Relaxed point defects in Ag3PS4 (Pmn21)

Each is one defect in a periodic cell, named by the atoms that it adds and removes. Nearby atoms may have rearranged, and its site needn't be the most stable one. Unless it was free, the lattice is the bulk crystal's, which may come from another functional.

One interstitial C atom (Ag18CP6S24, charge +1, atomic moments summing to 0.7 μB), loosely relaxed in r2SCAN:
49
Lattice="0 6.9021 -6.5184 7.6401 0 -6.5184 -7.6401 -6.9021 -6.5184" pbc="T T T"
Ag 2.113 2.378 -16.68
P -0.103 -1.499 -16.593
C -0.259 0.204 -16.075
S 0.725 0.892 -15.01
Ag -2.078 -2.077 -13.399
Ag 2.064 -2.06 -13.377
Ag 5.459 4.844 -13.432
P -3.824 1.346 -13.226
P 3.855 1.364 -13.182
Ag -0.056 -6.062 -12.97
S -2.088 -4.542 -12.589
S -2.239 2.488 -12.568
Ag 0.001 1.287 -12.526
S 3.806 -0.514 -12.367
S 2.292 2.489 -12.429
S -3.734 -0.481 -12.312
S -0.006 -1.226 -12.023
Ag -1.736 -5.295 -10.214
Ag 5.942 2.006 -10.162
Ag -1.631 2.097 -10.142
P -0.067 -1.343 -9.973
Ag 1.554 1.971 -10.012
Ag 3.796 -0.867 -9.785
Ag 3.667 5.882 -9.726
Ag -3.872 -1.149 -9.621
S -1.675 -2.489 -9.417
S 5.83 4.512 -9.384
S -1.784 4.562 -9.367
S -6.066 -2.425 -9.32
S 1.667 -2.228 -9.27
S 1.59 4.478 -9.301
S -0.159 0.471 -9.002
S -3.828 -5.537 -8.764
S -3.753 1.29 -8.739
S 3.803 1.451 -8.748
Ag -2.192 -1.976 -7.024
Ag 2.298 4.909 -6.918
Ag 2.075 -1.959 -6.816
P 3.848 1.366 -6.707
Ag 0.111 1.026 -6.304
S -5.568 -4.59 -6.115
S -2.073 2.352 -6.106
S 2.203 2.436 -6.059
S 3.853 -0.488 -5.836
S 0.011 5.339 -5.581
S -0.066 -1.386 -5.494
Ag 1.63 1.98 -3.67
P -0.062 -1.371 -3.445
S -0.031 0.491 -2.573

One interstitial N atom (Ag18NP6S24, charge -3), loosely relaxed in r2SCAN:
49
Lattice="0 6.9021 -6.5184 7.6401 0 -6.5184 -7.6401 -6.9021 -6.5184" pbc="T T T"
P -0.168 -1.489 -16.409
Ag 1.423 1.676 -15.604
S -0.434 0.101 -15.243
Ag 1.842 -2.539 -13.595
Ag -2.062 -2.345 -13.466
P -3.453 1.42 -13.372
Ag 5.567 4.821 -13.37
P 3.898 1.436 -13.194
S -1.646 2.318 -13.149
S -2.129 -4.809 -12.76
S -3.49 -0.471 -12.493
S 0.059 -1.557 -12.189
Ag 0.719 -5.765 -12.086
S 2.405 2.392 -12.106
S 7.543 5.719 -11.972
Ag 0.675 0.736 -11.515
Ag -1.523 2.546 -10.695
N 0.157 -4.185 -10.583
P 0.04 -2.655 -10.388
Ag -2.007 -5.079 -10.237
Ag 3.73 -0.814 -10.213
Ag 3.907 5.969 -10.196
Ag -2.853 -0.055 -10.096
Ag 5.668 1.805 -10.103
S -6.01 -2.377 -9.498
S -1.866 -2.316 -9.511
S 5.766 4.31 -9.501
Ag 1.151 2.538 -9.254
S 1.54 -1.753 -9.237
S -0.512 0.826 -9.205
S 1.67 4.889 -9.161
S -3.953 -5.629 -8.836
S 3.513 1.429 -8.839
S -3.899 1.807 -8.67
Ag -1.627 -1.521 -7.195
Ag 1.502 -2.851 -7.112
Ag 0.14 1.218 -6.828
P 3.757 1.286 -6.807
Ag 2.126 5.031 -6.602
S 3.562 -0.654 -6.185
S -3.8 -0.554 -6.209
S -2.027 2.351 -6.007
S 2.21 2.423 -5.978
S -4.827 -4.409 -5.799
S 0.145 -1.078 -5.426
Ag 1.505 2.058 -3.585
P -0.064 -1.126 -3.395
S -1.784 -2.145 -2.881
S -0.143 0.651 -2.418

One interstitial N atom (Ag18NP6S24, charge -1), loosely relaxed in r2SCAN:
49
Lattice="0 6.9021 -6.5184 7.6401 0 -6.5184 -7.6401 -6.9021 -6.5184" pbc="T T T"
N 0.041 -0.002 -17.058
P 0.005 -1.563 -16.855
Ag 2.051 2.429 -16.622
S 0.038 1.153 -15.783
Ag 5.649 5.056 -13.505
Ag -2.154 -2.069 -13.438
Ag 1.995 -1.962 -13.429
Ag 0.009 0.59 -13.394
P 3.781 1.328 -13.211
P -3.799 1.378 -13.222
Ag 0.066 -6.238 -12.796
S -2.056 2.32 -12.656
S 2.045 2.28 -12.62
S -2.02 -4.553 -12.525
S 5.391 2.396 -12.546
S 3.786 -0.557 -12.382
S -3.774 -0.482 -12.322
S -0.052 -1.393 -11.895
Ag 1.939 1.929 -10.163
Ag 6.155 1.985 -10.176
Ag -1.718 2.112 -10.199
Ag -1.969 -4.433 -9.99
P -0.037 -1.184 -9.852
Ag -4.11 -0.953 -9.768
Ag 3.74 -0.834 -9.783
Ag 3.821 5.705 -9.616
S 5.996 4.477 -9.367
S -6.021 -2.458 -9.322
S 1.627 4.429 -9.333
S -1.77 -2.055 -9.185
S 1.652 -2.15 -9.144
S 0.017 0.72 -9.087
S -3.821 -5.675 -8.741
S -3.755 1.331 -8.735
S 3.983 1.435 -8.704
Ag 2.297 4.938 -6.967
Ag -2.028 -2.079 -6.691
Ag 2.211 -2.09 -6.67
P 3.941 1.355 -6.646
Ag -0.025 1.143 -6.404
S -5.479 -4.521 -6.075
S 2.26 2.357 -6.038
S 3.967 -0.517 -5.8
S 0.084 4.564 -5.693
S 0.063 -1.246 -5.455
Ag 1.698 1.953 -3.615
P -0.004 -1.356 -3.414
S -1.764 -2.307 -2.904
S 0.044 0.452 -2.434

One interstitial N atom (Ag18NP6S24, charge +1), relaxed in r2SCAN:
49
Lattice="0 6.9021 -6.5184 7.6401 0 -6.5184 -7.6401 -6.9021 -6.5184" pbc="T T T"
P -0.089 -1.461 -16.557
Ag 2.033 2.31 -16.603
N -0.184 0.157 -16.108
S 0.824 0.791 -15.011
Ag -2.087 -2.098 -13.406
Ag 2.063 -2.067 -13.352
Ag 5.473 4.861 -13.424
P -3.846 1.337 -13.199
P 3.868 1.356 -13.181
Ag -0.049 -6.028 -12.983
Ag -0.013 1.254 -12.666
S -2.091 -4.546 -12.588
S -2.231 2.475 -12.575
S 2.27 2.463 -12.471
S 3.831 -0.52 -12.38
S -3.747 -0.505 -12.323
S -0.014 -1.234 -12.016
Ag -1.756 -5.152 -10.155
Ag 5.932 2.039 -10.15
Ag -1.62 2.064 -10.184
P -0.056 -1.341 -9.962
Ag 1.548 1.974 -10.048
Ag 3.828 -0.845 -9.786
Ag -3.877 -1.164 -9.677
Ag 3.648 5.909 -9.745
S -1.671 -2.488 -9.417
S -1.78 4.548 -9.36
S 5.835 4.541 -9.378
S -6.072 -2.431 -9.299
S 1.689 -2.205 -9.287
S 1.586 4.486 -9.308
S -0.159 0.484 -9.003
S -3.73 1.294 -8.753
S 3.789 1.469 -8.755
S -3.835 -5.532 -8.727
Ag -2.174 -2.007 -7.018
Ag 2.247 4.9 -6.905
Ag 2.068 -1.956 -6.827
P 3.844 1.385 -6.706
Ag 0.107 1.022 -6.286
S -2.076 2.362 -6.113
S -5.563 -4.58 -6.038
S 2.188 2.432 -6.046
S 3.846 -0.477 -5.852
S 0.007 5.393 -5.554
S -0.067 -1.396 -5.501
Ag 1.652 1.964 -3.645
P -0.072 -1.372 -3.449
S -0.049 0.488 -2.578

One interstitial N atom (Ag18NP6S24, charge +3), loosely relaxed in r2SCAN:
49
Lattice="0 6.9021 -6.5184 7.6401 0 -6.5184 -7.6401 -6.9021 -6.5184" pbc="T T T"
Ag 1.81 1.839 -16.768
P 0.039 -1.425 -16.491
S 0.051 0.467 -15.641
Ag -2.243 -2.111 -13.569
Ag 5.746 4.9 -13.398
Ag 0.134 1.091 -13.152
P -3.695 1.268 -13.227
P 3.863 1.435 -13.213
Ag 0.036 -5.936 -12.903
S -2.015 -4.456 -12.641
S 2.141 2.438 -12.569
S -2.005 2.282 -12.546
S 5.485 2.469 -12.524
S -3.691 -0.57 -12.3
S 3.811 -0.427 -12.332
S -0.366 -1.121 -11.961
N 0.859 -2.16 -11.746
Ag -1.745 -5.201 -10.321
S 1.275 -2.372 -10.159
Ag 1.575 1.896 -10.167
Ag 6.06 2.011 -10.088
Ag -1.667 2.132 -10.066
Ag 4.414 -0.469 -9.863
P -0.483 -1.092 -9.686
Ag 3.751 5.847 -9.747
Ag -4.108 -0.896 -9.629
S 5.94 4.517 -9.452
S -5.997 -2.509 -9.275
S 1.663 4.443 -9.329
S -1.69 4.568 -9.328
S -1.94 -2.297 -9.161
S -0.086 0.606 -8.76
S -3.736 -5.595 -8.743
S -3.774 1.436 -8.742
S 3.762 1.593 -8.736
Ag -5.165 -2.116 -6.965
Ag 2.272 4.878 -6.926
P 3.891 1.441 -6.695
Ag -2.13 -2.164 -6.545
S -5.369 -4.624 -6.12
Ag 2.33 -2.011 -6.061
Ag 0.056 1.241 -6.099
S 2.264 2.455 -5.952
S 4.113 -0.406 -5.854
S 0 -1.241 -5.465
S 0.177 5.493 -5.496
Ag 1.736 1.894 -3.58
P 0.026 -1.361 -3.398
S 0.035 0.471 -2.477

One interstitial N atom (Ag18NP6S24, charge -2, atomic moments summing to 0.7 μB), loosely relaxed in r2SCAN:
49
Lattice="0 6.9021 -6.5184 7.6401 0 -6.5184 -7.6401 -6.9021 -6.5184" pbc="T T T"
N 0.08 0.017 -17.109
P 0.058 -1.557 -16.931
S 0.048 1.111 -15.791
Ag -2.087 -2.037 -13.522
Ag 2.058 -1.967 -13.541
Ag -0.025 0.15 -13.539
Ag 5.575 4.96 -13.518
P 3.701 1.346 -13.175
P -3.749 1.355 -13.181
Ag 0.148 -6.163 -12.845
S -2.032 -4.641 -12.552
S 1.877 2.136 -12.611
S -1.961 2.223 -12.613
S 5.168 2.508 -12.358
S -3.751 -0.525 -12.343
S 0.004 -1.81 -12.071
Ag 1.679 1.918 -10.153
Ag -1.564 2.065 -10.184
Ag -1.912 -4.37 -10.035
Ag 2.023 -4.355 -10.018
Ag 6.087 1.986 -10.025
P -0.016 -1.009 -9.877
Ag 3.731 -0.799 -9.94
Ag -3.952 -0.859 -9.758
Ag 3.85 5.787 -9.709
S -5.919 -2.406 -9.433
S 1.659 4.477 -9.394
S 6.025 4.504 -9.439
S -1.718 -2.017 -9.181
S 1.665 -2.031 -9.113
S -3.772 -5.626 -8.71
S -0.033 0.831 -8.705
S -3.752 1.448 -8.691
S 3.877 1.431 -8.711
Ag 2.353 4.867 -7.02
Ag -1.882 -2.221 -6.689
P 3.91 1.296 -6.651
Ag 1.978 -2.249 -6.615
Ag -0.196 1.41 -6.189
S -5.388 -4.5 -6.017
S 2.284 2.356 -5.993
S -3.772 -0.573 -5.944
S 3.851 -0.605 -5.87
S 0.087 4.58 -5.769
S 0.02 -1.057 -5.42
Ag 1.729 1.975 -3.559
P -0.005 -1.317 -3.394
S -1.754 -2.286 -2.909
S 0.069 0.483 -2.381

One interstitial N atom (Ag18NP6S24, atomic moments summing to 0.7 μB), loosely relaxed in r2SCAN:
49
Lattice="0 6.9021 -6.5184 7.6401 0 -6.5184 -7.6401 -6.9021 -6.5184" pbc="T T T"
N 0.022 0.024 -16.967
P 0.01 -1.594 -16.808
S 0.029 1.133 -15.74
Ag 5.643 5.062 -13.51
Ag -2.14 -2.106 -13.425
Ag 1.982 -2.019 -13.38
Ag -0.006 0.74 -13.262
P 3.763 1.33 -13.221
P -3.785 1.366 -13.213
Ag 0.058 -6.311 -12.855
S -1.985 -4.577 -12.562
S -2.075 2.343 -12.616
S 2.047 2.303 -12.605
S 5.39 2.401 -12.599
S 3.763 -0.551 -12.395
S -3.754 -0.497 -12.333
S -0.062 -1.373 -11.906
Ag 6.105 1.962 -10.223
Ag -1.998 -4.45 -10.053
Ag 2.041 -4.434 -10.118
Ag 1.897 1.927 -10.144
Ag -1.77 2.104 -10.141
P -0.023 -1.196 -9.862
Ag -3.964 -1.045 -9.771
Ag 3.777 -0.821 -9.807
Ag 3.787 5.727 -9.653
S 5.991 4.49 -9.376
S -5.997 -2.427 -9.319
S 1.624 4.432 -9.341
S -1.711 -2.135 -9.152
S 1.677 -2.143 -9.158
S -0.013 0.693 -9.079
S -3.836 1.297 -8.762
S -3.778 -5.666 -8.748
S 3.963 1.453 -8.714
Ag 2.334 4.916 -6.991
Ag -2.034 -2.055 -6.662
Ag 2.194 -2.072 -6.675
P 3.939 1.358 -6.66
Ag -0.002 1.162 -6.386
S -5.507 -4.566 -6.101
S 2.279 2.385 -6.031
S 3.954 -0.508 -5.809
S 0.098 4.655 -5.687
S 0.064 -1.239 -5.467
Ag 1.723 1.946 -3.619
P -0.003 -1.351 -3.429
S -1.759 -2.302 -2.905
S 0.041 0.471 -2.472

One interstitial N atom (Ag18NP6S24, charge +2, atomic moments summing to 0.8 μB), loosely relaxed in r2SCAN:
49
Lattice="0 6.9021 -6.5184 7.6401 0 -6.5184 -7.6401 -6.9021 -6.5184" pbc="T T T"
Ag 2.046 2.351 -16.608
P -0.109 -1.452 -16.54
N -0.224 0.164 -16.081
S 0.806 0.828 -15.043
Ag -2.106 -2.111 -13.371
Ag 5.502 4.852 -13.421
Ag 2.033 -2.074 -13.348
P -3.847 1.337 -13.192
P 3.873 1.354 -13.178
Ag -0.027 -6.069 -13.054
Ag 0.002 1.247 -12.681
S -2.061 -4.568 -12.598
S -2.224 2.467 -12.575
S 2.271 2.465 -12.48
S 3.826 -0.529 -12.394
S -3.765 -0.503 -12.309
S -0.028 -1.236 -12.009
Ag -1.778 -5.153 -10.168
Ag -1.637 2.067 -10.176
Ag 1.549 1.966 -10.064
Ag 5.912 2.051 -10.135
P -0.06 -1.342 -9.954
Ag 3.822 -0.818 -9.826
Ag -3.84 -1.17 -9.666
Ag 3.642 5.885 -9.746
S -1.667 -2.5 -9.404
S 5.825 4.537 -9.361
S -1.791 4.565 -9.365
S -6.073 -2.395 -9.286
S 1.695 -2.19 -9.277
S 1.577 4.482 -9.292
S -0.159 0.49 -9.003
S -3.74 1.285 -8.753
S 3.785 1.483 -8.752
S -3.837 -5.546 -8.725
Ag -2.159 -2.009 -7.006
Ag 2.246 4.892 -6.892
Ag 2.086 -1.933 -6.817
P 3.848 1.384 -6.707
Ag 0.114 0.995 -6.31
S -2.066 2.353 -6.112
S -5.57 -4.579 -6.046
S 2.193 2.425 -6.036
S 3.869 -0.48 -5.85
S -0.057 -1.415 -5.509
S 0.003 5.385 -5.537
Ag 1.675 1.998 -3.625
P -0.069 -1.381 -3.456
S -0.039 0.499 -2.614

One interstitial Li atom (Ag18LiP6S24, charge +1), loosely relaxed in r2SCAN:
49
Lattice="0 6.9021 -6.5184 7.6401 0 -6.5184 -7.6401 -6.9021 -6.5184" pbc="T T T"
Ag 1.738 1.947 -16.662
P -0.075 -1.344 -16.504
S -0.059 0.529 -15.648
Ag -2.23 -2.061 -13.439
Ag 5.488 4.833 -13.449
P 3.914 1.354 -13.289
Ag -0.68 0.47 -13.198
P -3.877 1.399 -13.217
Ag -0.029 -5.865 -13.041
S -2.158 -4.484 -12.609
S 2.2 2.311 -12.618
S -2.182 2.376 -12.546
S -3.804 -0.467 -12.347
S 3.894 -0.471 -12.301
S 0.108 -1.567 -11.992
Li 1.729 0.218 -11.405
Ag 5.887 2.137 -10.227
Ag 2.54 2.697 -10.178
Ag -1.741 -4.803 -10.136
Ag -1.61 1.964 -10.1
P -0.053 -1.426 -9.925
Ag -4.007 -1.029 -9.731
Ag 3.793 6.037 -9.743
S -1.642 4.464 -9.377
S 5.859 4.574 -9.373
S -6.079 -2.426 -9.325
S -1.798 -2.297 -9.311
Ag 3.737 -1.347 -9.336
S 0.257 0.511 -9.34
S 1.528 -2.536 -9.181
S 1.668 4.742 -9.165
S 3.871 1.155 -8.77
S -3.758 1.339 -8.809
S -3.874 -5.431 -8.744
Ag -5.234 -2.073 -6.988
Ag -2.089 -2.09 -6.808
Ag 2.217 -2.023 -6.79
Ag 0.077 0.863 -6.74
P 3.826 1.363 -6.714
Ag 2.1 4.859 -6.679
S -2.022 2.336 -6.182
S 2.114 2.343 -6.119
S -5.545 -4.492 -6.046
S 3.904 -0.483 -5.815
S 0.048 -1.376 -5.504
S -0.057 5.59 -5.506
Ag 1.625 1.994 -3.665
P -0.033 -1.3 -3.459
S -0.145 0.564 -2.622

One interstitial Li atom (Ag18LiP6S24, charge -1), loosely relaxed in r2SCAN:
49
Lattice="0 6.9021 -6.5184 7.6401 0 -6.5184 -7.6401 -6.9021 -6.5184" pbc="T T T"
Ag 1.554 1.807 -16.763
P -0.008 -1.363 -16.468
S -1.573 -2.531 -15.798
S -0.187 0.486 -15.607
Ag -2.151 -2.074 -13.387
Ag 2.199 -1.834 -13.424
P -3.836 1.307 -13.379
Ag 5.428 4.589 -13.441
P 3.834 0.951 -13.27
Ag -0.012 -5.897 -12.868
Ag 0.02 0.938 -12.857
S -2.151 2.371 -12.809
S 2.185 2.157 -12.599
S -2.144 -4.53 -12.522
S -3.856 -0.515 -12.455
S -0.059 -1.453 -11.943
S 3.809 -0.775 -11.832
Ag -1.687 1.78 -10.344
Ag 6.018 1.88 -10.174
Ag 1.887 2.006 -10.141
Ag -1.736 -4.558 -10.005
P -0.125 -1.336 -9.884
Ag -3.911 -0.266 -9.781
Ag 3.941 5.696 -9.719
S -5.852 -2.189 -9.339
S -1.968 -2.065 -9.275
Ag 3.692 -1.314 -9.285
S -1.499 4.417 -9.34
S 1.794 4.47 -9.265
S 1.348 -2.565 -9.17
S -3.856 2.212 -9.232
S 0.054 0.555 -9.123
S -3.834 -5.677 -8.891
S 3.901 1.202 -8.679
Ag 2.361 -2.282 -6.797
Ag -2.055 -1.802 -6.77
Ag 2.046 4.751 -6.767
P 3.846 1.293 -6.643
Ag -0.102 0.836 -6.497
S -5.493 -4.501 -6.243
S -2.177 2.169 -6.052
S 2.112 2.254 -6.052
S 3.939 -0.578 -5.789
S 0.199 -1.457 -5.457
S -0.068 5.507 -5.484
Li -3.83 -3.342 -4.704
Ag 1.687 2.181 -3.557
P 0.118 -1.395 -3.405
S 0.099 0.47 -2.529

One interstitial Li atom (Ag18LiP6S24, atomic moments summing to 0.7 μB), loosely relaxed in r2SCAN:
49
Lattice="0 6.9021 -6.5184 7.6401 0 -6.5184 -7.6401 -6.9021 -6.5184" pbc="T T T"
Ag 1.607 1.769 -16.72
P -0.039 -1.375 -16.465
S -0.165 0.472 -15.573
Ag -2.128 -2.079 -13.402
Ag 2.225 -1.858 -13.446
Ag 5.438 4.72 -13.448
P 3.832 1.182 -13.268
P -3.83 1.317 -13.301
Ag -0.022 -5.86 -12.88
Ag 0.037 0.93 -12.904
S -2.159 2.383 -12.676
S 2.163 2.277 -12.624
S -2.159 -4.515 -12.527
S -3.831 -0.532 -12.435
S 0.001 -1.459 -11.983
S 3.832 -0.637 -12.005
Ag -1.607 1.765 -10.283
Ag 6.026 1.946 -10.195
Ag 1.844 2.031 -10.158
Ag -1.719 -4.684 -10.037
P -0.02 -1.385 -9.932
Ag -3.893 -0.623 -9.777
Ag 3.833 5.746 -9.69
Ag 3.741 -1.148 -9.382
S -1.633 4.412 -9.371
S 1.551 -2.558 -9.261
S -5.918 -2.283 -9.327
S -1.81 -2.208 -9.289
S 5.99 4.407 -9.312
S 1.684 4.46 -9.263
S 0.135 0.482 -9.109
S -3.794 1.778 -9.042
S -3.853 -5.623 -8.815
S 3.89 1.292 -8.7
Ag 2.302 -2.149 -6.86
Ag -2.088 -1.826 -6.844
Ag 2.049 4.772 -6.774
P 3.828 1.326 -6.656
Ag -0.073 0.871 -6.483
S -5.472 -4.488 -6.11
S -2.143 2.27 -6.1
S 2.101 2.284 -6.047
S 3.896 -0.54 -5.791
S 0.111 -1.46 -5.484
S -0.06 5.542 -5.481
Li -3.805 -3.366 -4.529
Ag 1.629 2.089 -3.563
P 0.025 -1.412 -3.44
S -0.004 0.435 -2.539

One interstitial Mg atom (Ag18MgP6S24, charge +2), loosely relaxed in r2SCAN:
49
Lattice="0 6.9021 -6.5184 7.6401 0 -6.5184 -7.6401 -6.9021 -6.5184" pbc="T T T"
Ag 1.713 1.911 -16.68
P -0.075 -1.371 -16.526
S -0.068 0.495 -15.654
Ag -2.339 -2.11 -13.525
Ag 5.524 4.854 -13.463
P 3.943 1.347 -13.327
Ag -0.762 0.374 -13.242
P -3.872 1.375 -13.227
Ag -0.02 -5.907 -13.082
S -2.139 -4.505 -12.657
S -2.168 2.341 -12.56
S 2.219 2.306 -12.607
S -3.759 -0.483 -12.329
S 3.888 -0.488 -12.307
S 0.164 -1.551 -11.964
Mg 1.748 0.274 -11.28
Ag 5.874 2.106 -10.26
Ag -1.777 -4.89 -10.189
Ag 2.731 2.845 -10.212
Ag -1.63 1.949 -10.114
P -0.09 -1.5 -9.888
Ag -4.043 -1.071 -9.726
Ag 3.786 6 -9.741
S -1.649 4.436 -9.385
S 5.85 4.54 -9.422
S -6.096 -2.475 -9.34
S -1.834 -2.355 -9.322
Ag 3.743 -1.386 -9.298
S 0.215 0.463 -9.312
S 1.524 -2.569 -9.163
S 1.644 4.74 -9.142
S -3.887 -5.458 -8.753
S 3.857 1.13 -8.812
S -3.777 1.31 -8.831
Ag -5.165 -2.158 -7.037
Ag -2.091 -2.154 -6.801
Ag 2.154 -1.929 -6.811
Ag 0.126 0.873 -6.655
P 3.832 1.354 -6.737
Ag 2.139 4.869 -6.659
S -2.012 2.326 -6.214
S 2.136 2.354 -6.14
S -5.543 -4.528 -6.047
S 3.914 -0.488 -5.834
S 0.012 -1.399 -5.512
S -0.036 5.563 -5.525
Ag 1.616 1.952 -3.696
P -0.049 -1.313 -3.462
S -0.165 0.552 -2.64

One interstitial Mg atom (Ag18MgP6S24), relaxed in r2SCAN:
49
Lattice="0 6.9021 -6.5184 7.6401 0 -6.5184 -7.6401 -6.9021 -6.5184" pbc="T T T"
Ag 1.5 1.727 -16.666
P -0.068 -1.361 -16.477
S -0.258 0.456 -15.54
Ag -2.125 -2.082 -13.477
Ag 2.133 -1.74 -13.47
P 3.85 1.306 -13.526
Ag 5.413 4.903 -13.474
P -3.853 1.266 -13.279
Ag -0.127 -5.934 -12.995
Ag 0.118 1.04 -12.796
S 2.205 2.417 -12.761
S -2.199 2.366 -12.655
S -2.132 -4.455 -12.486
S -3.823 -0.585 -12.441
S -0.078 -1.382 -11.964
S 3.784 -1.069 -11.787
Ag 5.997 1.891 -10.382
Ag -1.342 1.919 -10.255
Ag 1.778 2.008 -10.318
Ag -1.774 -4.62 -9.996
P -0.077 -1.372 -9.923
Ag -3.957 -0.602 -9.82
Ag 3.898 5.769 -9.695
S 5.989 4.371 -9.366
S -5.943 -2.236 -9.299
Ag 3.717 -0.988 -9.269
S -1.512 4.429 -9.319
S 1.766 4.494 -9.315
S 1.422 -2.61 -9.215
S -1.883 -2.128 -9.245
S -3.759 1.863 -9.155
S 0.203 0.466 -9.047
S -3.877 -5.627 -8.79
S 3.884 1.46 -8.686
Ag 2.35 -2.008 -6.914
Ag -2.019 -1.679 -6.81
Ag 2.03 4.801 -6.836
P 3.832 1.444 -6.648
Ag -0.112 0.991 -6.391
S -2.162 2.426 -6.251
S -5.524 -4.581 -6.093
S 2.104 2.371 -6.008
S 3.889 -0.426 -5.783
S 0.179 -1.376 -5.486
S -0.046 5.543 -5.486
Mg -3.872 -3.3 -4.51
Ag 1.646 2.148 -3.536
P 0.1 -1.372 -3.45
S -0.02 0.494 -2.572

One interstitial Mg atom (Ag18MgP6S24, charge +1, atomic moments summing to 0.7 μB), loosely relaxed in r2SCAN:
49
Lattice="0 6.9021 -6.5184 7.6401 0 -6.5184 -7.6401 -6.9021 -6.5184" pbc="T T T"
Ag 1.669 1.98 -16.71
P -0.065 -1.407 -16.528
S -0.008 0.445 -15.625
P 3.909 1.329 -13.469
Ag -2.111 -2.135 -13.422
Ag 5.419 4.898 -13.442
Ag -0.65 0.443 -13.179
P -3.856 1.344 -13.239
Ag -0.104 -5.925 -13.094
S 2.131 2.216 -12.816
S -2.163 2.35 -12.596
S -2.124 -4.501 -12.496
S -3.725 -0.524 -12.382
S 0.283 -1.458 -11.905
Mg 1.987 0.391 -10.993
Ag 2.727 3.194 -10.572
Ag 5.644 2.036 -10.394
Ag -1.604 1.999 -10.155
Ag -1.665 -4.87 -10.061
P -0.079 -1.462 -9.855
Ag -4.017 -1.099 -9.82
Ag 3.77 5.809 -9.582
S -6.057 -2.489 -9.386
S -1.713 4.473 -9.383
S 5.916 4.457 -9.363
S -1.825 -2.358 -9.334
Ag 3.719 -1.284 -9.274
S 3.592 1.204 -9.259
S 0.133 0.479 -9.231
S 1.51 -2.538 -9.088
S 1.528 4.683 -9.076
S -3.778 1.294 -8.974
S -3.843 -5.557 -8.762
Ag -5.215 -2.203 -7.068
Ag -2.038 -2.134 -6.818
Ag 2.283 -1.976 -6.712
Ag 0.146 0.898 -6.623
P 3.847 1.327 -6.628
Ag 2.156 4.78 -6.595
S -2.053 2.331 -6.341
S -5.557 -4.581 -6.1
S -3.772 -0.509 -5.976
S 2.143 2.323 -5.979
S 3.926 -0.493 -5.624
S 0.04 -1.387 -5.484
S -0.052 5.547 -5.527
Ag 1.634 1.9 -3.556
P -0.099 -1.279 -3.438
S -0.275 0.594 -2.655

One interstitial Fe atom (Ag18FeP6S24, charge +2, atomic moments summing to 3.8 μB), loosely relaxed in r2SCAN:
49
Lattice="0 6.9021 -6.5184 7.6401 0 -6.5184 -7.6401 -6.9021 -6.5184" pbc="T T T"
P -0.08 -1.484 -16.358
S 0.332 0.489 -15.901
S -1.839 -2.267 -15.727
Ag 5.409 4.826 -13.468
Ag 2.082 -1.894 -13.292
Ag -2.101 -2.177 -13.211
P -3.739 1.372 -13.245
P 3.826 1.392 -13.199
Ag 0.068 1.018 -13.136
S -2.088 2.381 -12.625
S 2.129 2.404 -12.611
S -2.145 -4.582 -12.453
S 3.868 -0.459 -12.31
S -3.843 -0.472 -12.225
S -0.036 -1.268 -11.999
Fe -6.004 0.21 -11.457
Ag 1.629 1.976 -10.192
Ag -1.734 2.154 -10.154
Ag 2.506 -4.224 -10.132
Ag 5.821 2.103 -10.105
Ag -1.562 -4.894 -9.956
P -0.05 -1.258 -9.942
Ag 3.553 5.861 -9.803
Ag 3.784 -0.795 -9.733
Ag -3.952 -1.302 -9.362
S -1.666 -2.4 -9.329
S 1.531 4.462 -9.314
S 1.669 -2.134 -9.189
S -6.113 -2.58 -9.123
S -0.123 0.593 -9.083
S -3.724 -5.606 -8.748
S -3.764 1.178 -8.732
S 3.76 1.509 -8.687
Ag 2.393 4.775 -6.992
Ag -2.168 -2.021 -6.898
Ag 2.101 -2 -6.705
Ag 7.017 0.479 -6.747
P 3.793 1.391 -6.647
Ag -0.031 1.036 -6.473
S -5.532 -4.657 -6.05
S -2.143 2.43 -6.05
S 2.114 2.385 -5.992
S 3.867 -0.499 -5.822
S -0.06 -1.334 -5.512
S 0.111 5.327 -5.397
Ag 1.815 1.906 -3.594
P -0.09 -1.342 -3.474
S -1.812 -2.301 -2.872
S -0.061 0.544 -2.644

One interstitial Fe atom (Ag18FeP6S24, charge +4, atomic moments summing to 2.1 μB), loosely relaxed in r2SCAN:
49
Lattice="0 6.9021 -6.5184 7.6401 0 -6.5184 -7.6401 -6.9021 -6.5184" pbc="T T T"
P -0.13 -1.352 -16.566
Ag 1.982 2.088 -16.619
S 0.002 0.607 -15.906
Ag 2.273 -2.2 -13.502
Ag -2.23 -1.99 -13.547
Ag -0.379 0.776 -13.472
Ag 5.554 4.928 -13.482
P -3.888 1.387 -13.184
Ag -0.084 -6.055 -13.099
P 3.788 1.19 -13.102
S -2.064 -4.462 -12.648
S 5.342 2.411 -12.576
S -2.165 2.323 -12.498
S -3.851 -0.494 -12.35
S 1.982 1.604 -12.211
S -0.134 -1.292 -11.989
Fe 1.944 -0.593 -11.068
Ag -1.913 -4.88 -10.196
P -1.053 -0.648 -10.22
Ag 5.949 2.132 -10.161
Ag -1.676 1.844 -10.012
Ag 3.886 6.326 -9.967
S 2.354 -2.332 -9.785
Ag -4.259 -1.084 -9.72
S 5.761 4.655 -9.461
Ag 4.378 -0.82 -9.392
Ag 1.279 2.347 -9.401
S -1.42 4.338 -9.355
S 1.896 4.712 -9.436
S -6.223 -2.484 -9.289
S -1.989 -2.228 -9.337
S 0.588 0.054 -9.103
S 3.781 1.552 -8.777
S -3.916 -5.296 -8.714
S -3.815 1.222 -8.632
Ag 2.06 -1.567 -7.427
Ag 2.119 4.974 -6.964
Ag -1.829 -2.227 -6.865
P 3.859 1.475 -6.723
S -5.626 -4.577 -6.059
Ag -0.023 1.273 -6.15
S 3.819 -0.451 -5.987
S 2.205 2.504 -6.036
S -3.663 -0.749 -5.784
S 0.135 -1.243 -5.609
S -0.012 5.403 -5.573
Ag 1.576 1.959 -3.658
P 0.125 -1.358 -3.555
S -0.125 0.467 -2.632
